Relaxed surfaces of AgSi2P3 (Cc)

Miller indices refer to the conventional cell with roughly a = 6.6 Å, b = 11.4 Å, c = 6.6 Å, beta = 108.8°. A slab's termination, or an adsorbate's site, needn't be the most stable one. Unless it was free, the lattice is the bulk crystal's, which may come from another functional.

A (010) slab (6 Ag, 18 P and 12 Si atoms), relaxed in r2SCAN+rVV10 with the first 18 atoms held:
36
Lattice="6.471 0 0 2.0427 6.2126 0 0 0 29.8111" pbc="T T F"
Si 4.202 3.004 11.07
P 2.049 3.766 11.144
Ag 2.109 6.195 11.085
P 5.284 3.766 12.933
Si 7.437 3.004 13.008
Ag 5.345 6.195 12.993
P 1.008 0.823 13.177
P 2.077 3.967 14.749
Si 4.238 3.175 14.85
Si 6.452 0.068 14.961
P 4.291 0.861 15.062
P 5.265 3.929 16.635
Ag 1.088 3.089 16.819
Si 5.223 6.111 16.803
P 1.027 0.66 16.878
P 4.263 0.66 18.667
Ag 4.323 3.089 18.726
Si 8.459 6.111 18.741
P 4.227 0.555 7.098
P 1.88 3.895 7.323
Ag 4.067 2.9 7.685
Si 8.13 5.981 7.889
P 1.147 0.863 9.023
Si 3.32 0.091 9.07
Si 7.483 3.162 9.203
P 5.36 4.005 9.384
P 4.238 0.826 10.935
P 2.024 3.933 18.876
P 1.103 0.899 20.427
Si 3.226 0.056 20.608
Si 1.105 3.198 20.741
P 5.403 3.969 20.788
Si 3.873 2.875 21.922
Ag 8.324 6.006 22.126
P 4.094 0.789 22.488
P 2.013 3.662 22.713
